Monoclinic Ba2Ag5SbSe5S from first principles

Ba2Ag5SbSe5S was modelled from Ba2Ag5BiS6 (C2/m; itself a constructed crystal) by replacing 83.3% of the S by Se in an ordered pattern, then replacing Bi by Sb.

The geometry is from r2SCAN (500 eV cutoff) under symmetry constraints. Single-point runs followed with the hybrid HSE06. Values from PBEsol follow a separate relaxation.

Computing times, on virtual CPUs of a shared AMD EPYC server
Method | k-points | One run
r2SCAN | 6×6×2 | 84 s on 2 CPUs
PBEsol | 6×6×2 | 1.8 min on 1 CPU
r2SCAN+rVV10 | 6×6×2 | 48 s on 2 CPUs
HSE06 | 5×5×2 | 3.7 min on 6 CPUs
DD-RSH-CAM+SOC | 3×3×1 | 3.9 min on 6 CPUs
One run is the wall time to compute the 14-atom cell from scratch, at fixed geometry with those k-points, plus any analysis of its bands, orbitals and charges, which differs between methods. One run of DD-RSH-CAM+SOC leaves out the run for its permittivity. Semilocal runs correct the energies, forces and stresses of HSE06 for a coarse k-mesh, and a single run's time leaves them out.

A machine-learned potential finds that this structure, once disturbed, distorts and gains at least 9 meV per atom. Spin-orbit coupling is left out of the properties listed below, though the crystal holds Sb. The formation energy's elemental references include the S8 molecule. The HSE06 k-mesh is coarse, which can put its gap about 0.05 eV off.

Method | Band gap (eV) | Formation energy (eV/atom) | Volume per atom (Å³) | Harmonic-mean electron mass (m_e)
r2SCAN | 0.97 | −0.816 | 25.56 | 0.518
HSE06 | 1.45 | n/a | n/a | 0.499
PBEsol | 0.63 | −0.685 | 24.32 | n/a

In r2SCAN the gap is indirect; the valence edge is mainly Se p and Ag d.

At 0 K, r2SCAN finds it unstable, with imaginary vibration at the zone centre (down to 100i cm⁻¹).

The crystal is monoclinic (Cm). Its primitive cell in POSCAR format:
Ba2Ag5SbSe5S
1.0
7.0752 -2.1757 0.0422
7.0752 2.1757 0.0422
-1.0121 0 11.6176
Se S Ag Ba Sb
5 1 5 2 1
Direct
0.122 0.122 0.4556
0.1664 0.1664 0.1021
0.8388 0.8388 0.9018
0.414 0.414 0.2707
0.5848 0.5848 0.7385
0.8684 0.8684 0.5479
0.0061 0.0061 0.9919
0.019 0.019 0.2374
0.9756 0.9756 0.7459
0.3697 0.3697 0.0385
0.6423 0.6423 0.9629
0.256 0.256 0.7015
0.7441 0.7441 0.3033
0.4929 0.4929 0.502